Relaxed structures from a DFT study of interstitial C at the Si core of the basal 30° Shockley partial in SiC (P63mc)

They can include metastable forms and reference structures, such as a clean host or a free molecule. Learned potentials proposed many of the starting structures, and made any amorphous part.

The defect in the perfect supercell (C449Si448, charge -2), relaxed in r2SCAN:
897
Lattice="18.6574 -20.1532 -1.5388 18.6574 20.1532 1.5388 0 0 12.3107" pbc="T T T"
Si 17.732 -17.635 -0.009
Si 15.964 -15.106 0.011
Si 21.406 -15.051 0.025
C 15.976 -13.217 0
C 21.356 -13.178 0.026
Si 14.214 -12.597 -0.003
Si 19.542 -12.631 -0.025
Si 24.884 -12.594 0.004
C 14.209 -10.699 0
C 19.552 -10.709 0.002
C 24.883 -10.697 0.003
Si 10.66 -10.08 0.001
Si 15.997 -10.095 -0.005
Si 21.323 -10.085 0.004
Si 26.656 -10.077 0.002
C 10.66 -8.19 0.001
C 15.993 -8.196 0
C 21.324 -8.189 0.002
C 26.656 -8.188 0.001
Si 7.108 -7.557 0.001
Si 12.44 -7.562 0.001
Si 17.771 -7.569 0
Si 23.099 -7.56 0.001
Si 28.431 -7.558 0.001
C 7.109 -5.664 0.001
C 12.439 -5.666 0.001
C 17.769 -5.668 0.001
C 23.099 -5.663 0.001
C 28.428 -5.665 0
Si 5.331 -5.037 0.001
Si 10.663 -5.042 0.001
Si 15.993 -5.047 0.001
Si 21.321 -5.044 0
Si 26.651 -5.04 0
Si 31.98 -5.042 0
C 5.336 -3.151 0.001
C 10.665 -3.153 0.001
C 15.993 -3.155 0.001
C 21.32 -3.153 0.001
C 26.647 -3.152 0
C 31.973 -3.159 0
Si 3.557 -2.516 0
Si 8.887 -2.519 0.001
Si 14.217 -2.525 0.001
Si 19.544 -2.524 0.001
Si 24.871 -2.521 0
Si 30.199 -2.521 0
C 35.458 -0.699 -0.006
C 3.572 -0.628 -0.001
C 8.894 -0.625 0.001
C 14.219 -0.628 0.001
C 19.543 -0.628 0.001
C 24.866 -0.626 0
C 30.185 -0.63 0
Si 5.343 0.009 0.001
Si 10.668 -0.002 0.001
Si 15.994 -0.005 0.001
Si 21.319 -0.004 0.001
Si 26.643 -0.002 0
Si 31.965 -0.003 0
C 17.68 -15.73 0.059
Si 18.654 -20.144 1.521
C 18.661 -18.276 1.522
Si 20.44 -17.622 1.486
C 20.446 -15.725 1.517
Si 18.639 -15.125 1.52
C 13.316 -13.226 1.539
C 18.661 -13.23 1.539
C 24.007 -13.217 1.55
Si 16.883 -12.609 1.533
C 11.545 -10.701 1.54
C 16.882 -10.706 1.54
Si 13.327 -10.083 1.539
Si 18.663 -10.091 1.535
Si 23.994 -10.073 1.543
C 7.995 -8.189 1.54
C 13.326 -8.191 1.54
C 18.658 -8.194 1.54
C 23.992 -8.184 1.54
C 29.32 -8.19 1.54
Si 9.773 -7.56 1.54
Si 15.106 -7.567 1.539
Si 20.433 -7.563 1.539
Si 25.766 -7.557 1.54
C 9.774 -5.664 1.54
C 15.104 -5.668 1.54
C 20.433 -5.665 1.54
C 25.764 -5.662 1.539
C 31.092 -5.667 1.54
Si 7.997 -5.039 1.54
Si 13.329 -5.045 1.54
Si 18.656 -5.046 1.539
Si 23.986 -5.041 1.539
Si 29.316 -5.04 1.539
C 8 -3.151 1.54
C 13.329 -3.154 1.54
C 18.656 -3.154 1.54
C 23.983 -3.152 1.539
C 29.31 -3.154 1.539
Si 6.222 -2.516 1.54
Si 11.553 -2.522 1.54
Si 16.881 -2.525 1.54
Si 22.207 -2.523 1.539
Si 27.535 -2.521 1.539
Si 32.861 -2.52 1.54
C 0.897 -0.622 1.527
C 6.231 -0.623 1.542
C 11.557 -0.627 1.54
C 16.881 -0.629 1.54
C 22.205 -0.627 1.539
C 27.527 -0.627 1.54
C 32.843 -0.633 1.542
Si 2.684 0.012 1.531
Si 8.005 0.002 1.542
Si 13.331 -0.004 1.54
Si 18.656 -0.005 1.54
Si 23.981 -0.003 1.539
Si 29.305 -0.002 1.54
Si 34.623 0.013 1.535
C 8.023 1.89 1.545
C 13.337 1.885 1.54
C 18.657 1.885 1.539
C 23.978 1.886 1.539
C 29.293 1.885 1.541
Si 9.791 2.519 1.542
Si 15.11 2.516 1.54
Si 20.432 2.517 1.539
Si 25.755 2.517 1.539
Si 31.074 2.514 1.543
C 9.794 4.414 1.542
C 15.112 4.411 1.54
C 20.433 4.412 1.539
C 25.756 4.413 1.539
C 31.077 4.411 1.541
Si 8.016 5.039 1.544
Si 13.335 5.036 1.54
Si 18.659 5.037 1.539
Si 23.984 5.037 1.539
Si 29.31 5.035 1.54
C 8.009 6.929 1.542
C 13.333 6.925 1.54
C 18.658 6.925 1.539
C 23.984 6.926 1.539
C 29.31 6.926 1.54
Si 11.555 7.556 1.54
Si 16.883 7.557 1.539
Si 22.209 7.558 1.539
Si 27.538 7.556 1.539
C 16.882 9.45 1.539
C 11.554 9.451 1.54
C 22.209 9.452 1.539
C 27.538 9.452 1.54
Si 13.328 10.075 1.539
Si 18.658 10.076 1.539
Si 23.987 10.077 1.539
C 13.326 11.961 1.539
C 18.657 11.962 1.539
C 23.987 11.964 1.539
Si 15.102 12.593 1.539
Si 20.433 12.598 1.539
C 15.098 14.482 1.538
C 20.432 14.489 1.539
Si 18.653 15.117 1.538
C 18.646 17 1.537
Si 16.843 17.603 1.536
C 15.065 -15.738 1.554
Si 22.224 -12.575 1.553
C 22.223 -10.684 1.55
C 2.809 1.877 1.577
C 34.553 1.888 1.58
Si 4.532 2.523 1.576
C 4.516 4.422 1.567
Si 17.771 -17.64 3.061
C 17.769 -15.744 3.082
Si 15.987 -15.126 3.074
Si 21.322 -15.12 3.07
C 15.991 -13.231 3.078
C 21.332 -13.225 3.081
Si 14.216 -12.604 3.077
Si 19.547 -12.605 3.073
Si 24.888 -12.592 3.083
C 14.214 -10.705 3.078
C 19.551 -10.704 3.08
C 24.886 -10.696 3.082
Si 10.661 -10.08 3.079
Si 15.996 -10.088 3.077
Si 21.325 -10.077 3.082
Si 26.658 -10.076 3.08
C 10.66 -8.19 3.079
C 15.992 -8.194 3.079
C 21.323 -8.186 3.081
C 26.656 -8.187 3.079
Si 7.107 -7.557 3.078
Si 12.44 -7.562 3.079
Si 17.77 -7.567 3.078
Si 23.099 -7.559 3.079
Si 28.431 -7.558 3.079
C 7.108 -5.664 3.078
C 12.439 -5.666 3.079
C 17.769 -5.668 3.079
C 23.098 -5.663 3.078
C 28.428 -5.664 3.078
Si 5.331 -5.036 3.078
Si 10.663 -5.042 3.079
Si 15.993 -5.047 3.078
Si 21.32 -5.043 3.078
Si 26.651 -5.04 3.078
Si 31.98 -5.04 3.079
C 5.334 -3.151 3.079
C 10.665 -3.153 3.079
C 15.993 -3.155 3.079
C 21.32 -3.152 3.078
C 26.647 -3.152 3.078
C 31.973 -3.155 3.08
Si 3.554 -2.514 3.079
Si 8.888 -2.52 3.079
Si 14.217 -2.524 3.079
Si 19.544 -2.524 3.078
Si 24.871 -2.521 3.078
Si 30.199 -2.52 3.079
C 3.564 -0.627 3.08
C 8.895 -0.626 3.081
C 14.219 -0.629 3.079
C 19.543 -0.628 3.078
C 24.866 -0.626 3.078
C 30.187 -0.628 3.081
C 35.53 -0.626 3.068
Si 5.342 0.002 3.085
Si 10.669 -0.003 3.08
Si 15.994 -0.005 3.079
Si 21.318 -0.004 3.078
Si 26.643 -0.002 3.078
Si 31.966 0.002 3.078
C 5.393 1.886 3.109
C 10.679 1.886 3.082
C 15.997 1.885 3.078
C 21.317 1.886 3.078
C 26.637 1.886 3.079
C 31.934 1.886 3.095
Si 7.146 2.521 3.095
Si 12.45 2.517 3.08
Si 17.771 2.516 3.078
Si 23.093 2.518 3.078
Si 28.415 2.517 3.079
Si 33.712 2.519 3.088
C 7.146 4.417 3.091
C 12.452 4.412 3.08
C 17.773 4.412 3.078
C 23.094 4.413 3.078
C 28.416 4.413 3.079
Si 5.368 5.044 3.095
Si 10.675 5.037 3.081
Si 15.998 5.036 3.078
Si 21.321 5.037 3.078
Si 26.646 5.037 3.078
Si 31.967 5.035 3.084
C 10.672 6.926 3.08
C 15.996 6.924 3.078
C 21.321 6.926 3.078
C 26.646 6.926 3.078
Si 8.893 7.558 3.08
Si 14.22 7.556 3.078
Si 19.546 7.557 3.078
Si 24.873 7.557 3.078
Si 30.204 7.555 3.079
C 14.218 9.45 3.078
C 8.89 9.453 3.079
C 19.545 9.451 3.078
C 24.873 9.452 3.078
Si 10.664 10.075 3.079
Si 15.993 10.075 3.078
Si 21.322 10.078 3.078
Si 26.652 10.075 3.078
C 15.992 11.961 3.078
C 21.322 11.964 3.078
Si 12.438 12.594 3.078
Si 17.768 12.596 3.078
Si 23.099 12.598 3.078
C 17.765 14.486 3.078
C 23.1 14.49 3.078
Si 15.984 15.106 3.082
Si 21.322 15.118 3.077
C 15.975 16.98 3.085
C 21.325 17 3.077
Si 19.547 17.642 3.075
C 18.656 -18.267 4.614
Si 20.438 -17.635 4.616
C 15.093 -15.741 4.617
C 20.44 -15.739 4.618
Si 18.654 -15.126 4.618
C 13.321 -13.229 4.617
C 18.661 -13.231 4.618
C 23.999 -13.224 4.618
Si 16.883 -12.607 4.618
Si 22.213 -12.6 4.618
C 11.547 -10.703 4.617
C 16.882 -10.707 4.618
C 22.217 -10.7 4.618
Si 13.329 -10.085 4.617
Si 18.661 -10.088 4.618
Si 23.991 -10.077 4.618
C 7.995 -8.189 4.617
C 13.327 -8.193 4.618
C 18.658 -8.193 4.618
C 23.989 -8.187 4.618
C 29.321 -8.189 4.617
Si 9.773 -7.56 4.617
Si 15.106 -7.566 4.618
Si 20.433 -7.56 4.618
Si 25.765 -7.558 4.617
C 9.774 -5.665 4.618
C 15.104 -5.668 4.618
C 20.433 -5.663 4.617
C 25.763 -5.663 4.617
C 31.092 -5.666 4.617
Si 7.997 -5.04 4.617
Si 13.329 -5.045 4.618
Si 18.656 -5.045 4.617
Si 23.985 -5.041 4.617
Si 29.316 -5.039 4.617
C 8 -3.153 4.618
C 13.33 -3.155 4.618
C 18.656 -3.154 4.617
C 23.983 -3.152 4.617
C 29.31 -3.153 4.617
Si 6.222 -2.518 4.619
Si 11.553 -2.523 4.618
Si 16.88 -2.525 4.617
Si 22.207 -2.523 4.617
Si 27.535 -2.52 4.617
Si 32.867 -2.516 4.615
C 0.889 -0.625 4.61
C 6.231 -0.628 4.622
C 11.558 -0.628 4.618
C 16.881 -0.628 4.617
C 22.204 -0.627 4.617
C 27.527 -0.627 4.618
C 32.862 -0.625 4.615
Si 2.665 0.011 4.611
Si 8.006 -0.002 4.621
Si 13.333 -0.005 4.618
Si 18.656 -0.005 4.617
Si 23.98 -0.003 4.617
Si 29.305 0 4.618
Si 34.646 0.006 4.608
C 2.67 1.897 4.605
C 8.028 1.886 4.629
C 13.339 1.885 4.618
C 18.658 1.885 4.617
C 23.976 1.886 4.616
C 29.29 1.887 4.622
C 34.636 1.89 4.614
Si 4.452 2.52 4.618
Si 9.794 2.518 4.624
Si 15.111 2.516 4.617
Si 20.432 2.517 4.617
Si 25.752 2.518 4.616
Si 31.068 2.518 4.622
C 4.457 4.417 4.618
C 9.796 4.413 4.622
C 15.113 4.411 4.617
C 20.434 4.412 4.617
C 25.754 4.413 4.616
C 31.071 4.414 4.623
Si 8.018 5.039 4.625
Si 13.337 5.036 4.618
Si 18.659 5.037 4.617
Si 23.982 5.037 4.617
Si 29.306 5.036 4.62
C 8.012 6.929 4.622
C 13.335 6.925 4.617
C 18.659 6.925 4.617
C 23.983 6.926 4.617
C 29.309 6.927 4.618
Si 11.557 7.557 4.618
Si 16.883 7.557 4.617
Si 22.209 7.558 4.617
Si 27.538 7.557 4.617
C 11.555 9.451 4.617
C 16.882 9.45 4.617
C 22.209 9.452 4.617
C 27.538 9.452 4.617
Si 13.329 10.075 4.617
Si 18.658 10.077 4.617
Si 23.986 10.077 4.617
C 13.327 11.961 4.617
C 18.657 11.963 4.617
C 23.987 11.964 4.617
Si 15.102 12.593 4.618
Si 20.433 12.599 4.617
C 15.098 14.482 4.62
C 20.433 14.49 4.616
Si 18.654 15.12 4.614
C 18.654 17.003 4.613
Si 16.874 17.638 4.61
Si 17.77 -17.637 6.163
C 17.769 -15.744 6.155
Si 15.987 -15.126 6.16
Si 21.323 -15.12 6.165
C 15.991 -13.232 6.157
C 21.332 -13.225 6.156
Si 14.216 -12.604 6.158
Si 19.546 -12.609 6.165
Si 24.888 -12.593 6.154
C 14.214 -10.705 6.157
C 19.55 -10.706 6.158
C 24.886 -10.696 6.154
Si 10.661 -10.081 6.156
Si 15.996 -10.089 6.159
Si 21.324 -10.079 6.155
Si 26.658 -10.076 6.156
C 10.661 -8.191 6.156
C 15.992 -8.195 6.157
C 21.322 -8.187 6.155
C 26.656 -8.187 6.156
Si 7.107 -7.557 6.156
Si 12.44 -7.563 6.157
Si 17.77 -7.567 6.158
Si 23.098 -7.559 6.156
Si 28.43 -7.558 6.156
C 7.107 -5.663 6.156
C 12.439 -5.667 6.156
C 17.769 -5.668 6.156
C 23.098 -5.663 6.156
C 28.427 -5.665 6.155
Si 5.329 -5.036 6.156
Si 10.663 -5.043 6.156
Si 15.993 -5.047 6.157
Si 21.32 -5.043 6.157
Si 26.65 -5.04 6.155
Si 31.981 -5.038 6.155
C 5.331 -3.151 6.156
C 10.666 -3.154 6.157
C 15.993 -3.155 6.157
C 21.32 -3.153 6.156
C 26.646 -3.152 6.155
C 31.977 -3.152 6.154
Si 3.551 -2.512 6.155
Si 8.889 -2.521 6.157
Si 14.217 -2.525 6.157
Si 19.544 -2.524 6.156
Si 24.87 -2.521 6.156
Si 30.201 -2.519 6.155
C 3.556 -0.62 6.156
C 8.897 -0.629 6.157
C 14.22 -0.629 6.157
C 19.543 -0.628 6.156
C 24.864 -0.627 6.155
C 30.194 -0.626 6.154
C 35.532 -0.624 6.152
Si 0 0.003 6.152
Si 5.333 0.002 6.157
Si 10.671 -0.004 6.157
Si 15.995 -0.005 6.156
Si 21.318 -0.004 6.156
Si 26.64 -0.002 6.155
Si 31.976 0.002 6.153
C 5.344 1.889 6.158
C 10.684 1.885 6.158
C 15.998 1.885 6.156
C 21.317 1.886 6.156
C 26.631 1.886 6.155
C 31.965 1.889 6.154
Si 7.121 2.519 6.158
Si 12.453 2.517 6.157
Si 17.772 2.516 6.156
Si 23.093 2.518 6.156
Si 28.405 2.518 6.154
Si 33.755 2.518 6.151
C 7.124 4.415 6.157
C 12.455 4.412 6.157
C 17.773 4.412 6.156
C 23.094 4.413 6.156
C 28.41 4.414 6.156
Si 5.337 5.037 6.157
Si 10.679 5.038 6.157
Si 15.998 5.036 6.156
Si 21.321 5.037 6.156
Si 26.642 5.037 6.156
Si 31.976 5.032 6.155
C 10.675 6.927 6.157
C 15.997 6.924 6.156
C 21.321 6.926 6.156
C 26.645 6.927 6.156
Si 8.896 7.56 6.157
Si 14.22 7.557 6.156
Si 19.546 7.558 6.156
Si 24.872 7.558 6.156
Si 30.205 7.553 6.156
C 8.893 9.454 6.157
C 14.219 9.45 6.156
C 19.545 9.451 6.156
C 24.873 9.452 6.156
Si 10.666 10.076 6.156
Si 15.994 10.076 6.156
Si 21.322 10.078 6.156
Si 26.652 10.075 6.156
C 15.993 11.962 6.156
C 21.322 11.965 6.156
Si 12.438 12.595 6.156
Si 17.769 12.598 6.155
Si 23.099 12.598 6.156
C 17.767 14.49 6.154
C 23.099 14.49 6.156
Si 15.989 15.117 6.154
Si 21.321 15.119 6.155
C 15.986 17.002 6.153
C 21.322 17.002 6.155
Si 19.543 17.642 6.152
Si 18.655 -20.149 7.707
C 18.658 -18.272 7.708
Si 20.438 -17.621 7.739
C 15.07 -15.742 7.683
C 20.447 -15.727 7.718
Si 18.642 -15.135 7.72
C 13.318 -13.227 7.695
C 18.66 -13.238 7.701
C 24.007 -13.217 7.687
Si 16.884 -12.612 7.703
Si 22.224 -12.576 7.684
C 11.546 -10.702 7.695
C 16.882 -10.709 7.696
C 22.223 -10.685 7.687
Si 13.329 -10.085 7.697
Si 18.663 -10.092 7.701
Si 23.994 -10.073 7.693
C 7.995 -8.189 7.695
C 13.326 -8.193 7.695
C 18.658 -8.194 7.696
C 23.992 -8.184 7.695
C 29.32 -8.19 7.694
Si 9.773 -7.56 7.695
Si 15.106 -7.567 7.697
Si 20.433 -7.564 7.696
Si 25.766 -7.557 7.695
C 9.774 -5.665 7.695
C 15.105 -5.669 7.696
C 20.433 -5.665 7.695
C 25.763 -5.662 7.695
C 31.091 -5.666 7.692
Si 7.997 -5.039 7.695
Si 13.329 -5.045 7.695
Si 18.656 -5.046 7.696
Si 23.985 -5.041 7.695
Si 29.315 -5.04 7.693
C 8 -3.153 7.695
C 13.33 -3.155 7.695
C 18.656 -3.154 7.695
C 23.983 -3.152 7.695
C 29.309 -3.153 7.692
Si 6.221 -2.518 7.694
Si 11.554 -2.523 7.695
Si 16.881 -2.525 7.695
Si 22.207 -2.523 7.695
Si 27.534 -2.52 7.693
Si 32.866 -2.517 7.693
C 0.887 -0.625 7.696
C 6.23 -0.627 7.693
C 11.559 -0.628 7.696
C 16.881 -0.629 7.695
C 22.204 -0.627 7.695
C 27.526 -0.627 7.692
C 32.861 -0.626 7.693
Si 2.664 0.009 7.7
Si 8.005 -0.002 7.693
Si 13.333 -0.005 7.696
Si 18.656 -0.005 7.695
Si 23.98 -0.003 7.694
Si 29.303 -0.001 7.691
Si 34.644 0.004 7.695
C 2.668 1.895 7.708
C 8.024 1.886 7.689
C 13.339 1.885 7.696
C 18.658 1.885 7.695
C 23.976 1.886 7.695
C 29.287 1.886 7.686
C 34.635 1.888 7.69
Si 4.45 2.519 7.697
Si 9.792 2.518 7.692
Si 15.112 2.516 7.695
Si 20.432 2.517 7.695
Si 25.752 2.518 7.694
Si 31.064 2.518 7.683
C 4.456 4.416 7.696
C 9.795 4.413 7.692
C 15.113 4.411 7.695
C 20.434 4.412 7.695
C 25.754 4.413 7.695
C 31.073 4.413 7.689
Si 8.017 5.039 7.69
Si 13.337 5.036 7.696
Si 18.659 5.036 7.695
Si 23.982 5.037 7.695
Si 29.306 5.036 7.692
C 8.011 6.929 7.693
C 13.335 6.925 7.695
C 18.659 6.925 7.695
C 23.983 6.926 7.695
C 29.31 6.926 7.694
Si 11.558 7.557 7.696
Si 16.883 7.557 7.695
Si 22.209 7.558 7.695
Si 27.538 7.557 7.694
C 16.882 9.45 7.695
C 11.555 9.452 7.695
C 22.209 9.452 7.694
C 27.538 9.452 7.695
Si 13.33 10.076 7.695
Si 18.658 10.077 7.694
Si 23.986 10.077 7.695
C 13.328 11.962 7.694
C 18.657 11.964 7.694
C 23.987 11.965 7.695
Si 15.104 12.596 7.694
Si 20.433 12.599 7.694
C 15.101 14.488 7.693
C 20.433 14.49 7.694
Si 18.655 15.119 7.693
C 18.654 17.003 7.693
Si 16.876 17.639 7.692
Si 17.643 -17.681 9.2
C 17.702 -15.779 9.191
Si 15.977 -15.122 9.231
Si 21.403 -15.052 9.215
C 15.984 -13.23 9.236
C 21.355 -13.179 9.212
Si 14.218 -12.603 9.238
Si 24.884 -12.594 9.232
C 14.212 -10.704 9.235
C 19.552 -10.71 9.233
C 24.883 -10.697 9.233
Si 10.661 -10.08 9.234
Si 15.998 -10.095 9.24
Si 21.323 -10.085 9.232
Si 26.656 -10.077 9.234
C 10.66 -8.19 9.234
C 15.993 -8.197 9.235
C 21.324 -8.19 9.233
C 26.656 -8.188 9.234
Si 7.107 -7.557 9.234
Si 12.44 -7.562 9.234
Si 17.771 -7.569 9.236
Si 23.099 -7.56 9.234
Si 28.43 -7.558 9.233
C 7.108 -5.664 9.234
C 12.439 -5.666 9.234
C 17.769 -5.669 9.234
C 23.098 -5.664 9.234
C 28.428 -5.665 9.232
Si 5.33 -5.036 9.234
Si 10.663 -5.042 9.234
Si 15.993 -5.047 9.234
Si 21.321 -5.044 9.234
Si 26.651 -5.04 9.233
Si 31.979 -5.041 9.23
C 5.334 -3.15 9.234
C 10.665 -3.153 9.234
C 15.993 -3.155 9.234
C 21.32 -3.153 9.234
C 26.647 -3.152 9.233
C 31.972 -3.157 9.228
Si 3.553 -2.513 9.233
Si 8.888 -2.52 9.234
Si 14.217 -2.525 9.234
Si 19.544 -2.525 9.234
Si 24.871 -2.521 9.233
Si 30.197 -2.521 9.23
C 3.562 -0.624 9.234
C 8.895 -0.626 9.233
C 14.22 -0.629 9.235
C 19.543 -0.628 9.234
C 24.866 -0.627 9.233
C 30.184 -0.63 9.228
C 35.528 -0.628 9.236
Si 5.34 0.002 9.23
Si 10.669 -0.003 9.233
Si 15.994 -0.005 9.234
Si 21.318 -0.004 9.234
Si 26.643 -0.002 9.232
Si 31.961 -0.001 9.228
C 5.381 1.886 9.213
C 10.679 1.886 9.232
C 15.998 1.885 9.234
C 21.317 1.886 9.234
C 26.636 1.886 9.232
C 31.925 1.884 9.21
Si 7.14 2.52 9.223
Si 12.45 2.517 9.233
Si 17.771 2.516 9.234
Si 23.093 2.517 9.234
Si 28.414 2.517 9.23
Si 33.696 2.516 9.208
C 7.143 4.416 9.224
C 12.452 4.412 9.233
C 17.773 4.412 9.234
C 23.094 4.413 9.234
C 28.416 4.413 9.232
Si 5.366 5.043 9.221
Si 10.675 5.037 9.233
Si 15.998 5.036 9.234
Si 21.321 5.037 9.234
Si 26.646 5.037 9.233
Si 31.968 5.034 9.228
C 10.672 6.926 9.233
C 15.996 6.924 9.234
C 21.321 6.926 9.233
C 26.646 6.926 9.233
Si 8.893 7.558 9.233
Si 14.22 7.556 9.234
Si 19.546 7.557 9.233
Si 24.873 7.557 9.233
Si 30.205 7.554 9.234
C 8.891 9.453 9.234
C 14.218 9.45 9.234
C 19.546 9.451 9.233
C 24.873 9.452 9.233
Si 10.664 10.075 9.234
Si 15.994 10.075 9.233
Si 21.322 10.078 9.233
Si 26.652 10.075 9.233
C 15.993 11.961 9.232
C 21.322 11.964 9.233
Si 12.438 12.595 9.232
Si 17.768 12.597 9.233
Si 23.099 12.598 9.234
C 17.766 14.489 9.232
C 23.099 14.49 9.234
Si 15.989 15.116 9.232
Si 21.321 15.119 9.233
C 15.986 17.001 9.231
C 21.322 17.003 9.233
Si 19.543 17.641 9.233
Si 19.541 -12.631 9.262
C 18.15 -18.503 10.729
C 34.513 1.871 10.717
Si 4.515 2.525 10.746
C 4.512 4.422 10.749
Si 20.803 -17.472 10.795
C 15.079 -15.74 10.773
C 20.696 -15.586 10.776
Si 18.745 -15.528 10.787
C 18.678 -13.289 10.773
C 13.316 -13.229 10.772
C 24.005 -13.221 10.774
Si 16.923 -12.644 10.774
Si 22.221 -12.587 10.774
C 11.545 -10.702 10.772
C 16.884 -10.718 10.773
C 22.221 -10.69 10.773
Si 13.327 -10.082 10.772
Si 18.662 -10.098 10.773
Si 23.991 -10.076 10.773
C 7.995 -8.189 10.772
C 13.325 -8.191 10.772
C 18.659 -8.196 10.773
C 23.992 -8.186 10.773
C 29.32 -8.19 10.772
Si 9.773 -7.56 10.773
Si 15.106 -7.567 10.773
Si 20.433 -7.566 10.773
Si 25.765 -7.558 10.773
C 9.774 -5.664 10.773
C 15.104 -5.668 10.773
C 20.434 -5.666 10.773
C 25.764 -5.663 10.772
C 31.092 -5.667 10.771
Si 7.997 -5.039 10.773
Si 13.329 -5.045 10.773
Si 18.657 -5.047 10.773
Si 23.986 -5.042 10.772
Si 29.316 -5.04 10.771
C 8 -3.151 10.773
C 13.329 -3.155 10.773
C 18.656 -3.155 10.773
C 23.984 -3.152 10.772
C 29.31 -3.154 10.771
Si 6.222 -2.516 10.772
Si 11.553 -2.523 10.773
Si 16.881 -2.525 10.773
Si 22.207 -2.523 10.772
Si 27.535 -2.521 10.771
Si 32.857 -2.525 10.768
C 0.898 -0.635 10.773
C 6.232 -0.623 10.771
C 11.557 -0.627 10.773
C 16.881 -0.629 10.773
C 22.205 -0.627 10.772
C 27.527 -0.627 10.771
C 32.835 -0.64 10.764
Si 2.677 0.012 10.783
Si 8.005 0.001 10.771
Si 13.331 -0.004 10.773
Si 18.656 -0.005 10.773
Si 23.981 -0.003 10.772
Si 29.305 -0.003 10.77
Si 34.611 -0.004 10.768
C 2.771 1.886 10.752
C 8.023 1.889 10.769
C 13.337 1.885 10.773
C 18.658 1.885 10.773
C 23.978 1.886 10.772
C 29.293 1.885 10.769
Si 9.791 2.519 10.771
Si 15.11 2.516 10.773
Si 20.432 2.517 10.773
Si 25.755 2.517 10.772
Si 31.073 2.514 10.768
C 9.794 4.414 10.771
C 15.112 4.411 10.773
C 20.433 4.412 10.773
C 25.756 4.413 10.772
C 31.077 4.411 10.77
Si 8.015 5.039 10.77
Si 13.335 5.036 10.773
Si 18.659 5.036 10.773
Si 23.984 5.037 10.772
Si 29.31 5.034 10.771
C 8.009 6.929 10.772
C 13.334 6.925 10.773
C 18.659 6.925 10.772
C 23.984 6.926 10.772
C 29.31 6.925 10.772
Si 11.556 7.556 10.773
Si 16.883 7.557 10.773
Si 22.209 7.558 10.772
Si 27.538 7.556 10.772
C 16.882 9.45 10.772
C 11.554 9.451 10.773
C 22.209 9.452 10.772
C 27.538 9.451 10.772
Si 13.328 10.074 10.772
Si 18.658 10.077 10.772
Si 23.987 10.077 10.772
C 13.326 11.961 10.771
C 18.657 11.963 10.771
C 23.987 11.964 10.772
Si 15.102 12.592 10.77
Si 20.433 12.598 10.772
C 15.097 14.481 10.766
C 20.433 14.489 10.772
Si 18.654 15.117 10.772
C 18.653 16.999 10.771
Si 16.873 17.635 10.774
C 19.11 -17.407 10.905
Si 37.229 -0.079 12.301
C 5.381 1.897 12.312
C 10.678 1.886 12.312
C 15.997 1.885 12.312
C 21.318 1.886 12.311
C 26.638 1.886 12.311
C 31.942 1.882 12.31
Si 7.141 2.523 12.312
Si 12.449 2.517 12.312
Si 17.771 2.516 12.311
Si 23.094 2.517 12.311
Si 28.416 2.516 12.311
Si 33.728 2.51 12.315
C 7.142 4.417 12.312
C 12.451 4.412 12.312
C 17.772 4.411 12.311
C 23.095 4.413 12.311
C 28.417 4.412 12.311
Si 5.359 5.039 12.313
Si 10.674 5.037 12.312
Si 15.997 5.036 12.311
Si 21.321 5.037 12.311
Si 26.647 5.036 12.311
Si 31.975 5.031 12.31
C 10.671 6.926 12.312
C 15.996 6.924 12.311
C 21.321 6.925 12.311
C 26.647 6.926 12.311
Si 8.891 7.557 12.312
Si 14.219 7.556 12.312
Si 19.546 7.557 12.311
Si 24.874 7.557 12.311
Si 30.204 7.553 12.311
C 14.218 9.45 12.311
C 8.889 9.453 12.312
C 19.546 9.451 12.311
C 24.873 9.452 12.311
Si 10.663 10.075 12.312
Si 15.993 10.075 12.311
Si 21.322 10.077 12.311
Si 26.652 10.075 12.311
C 15.992 11.961 12.31
C 21.322 11.964 12.311
Si 12.438 12.594 12.31
Si 17.768 12.596 12.31
Si 23.099 12.597 12.311
C 17.765 14.486 12.309
C 23.101 14.489 12.311
Si 15.984 15.105 12.305
Si 21.323 15.116 12.311
C 15.973 16.979 12.299
C 21.326 16.997 12.311
Si 19.547 17.635 12.308
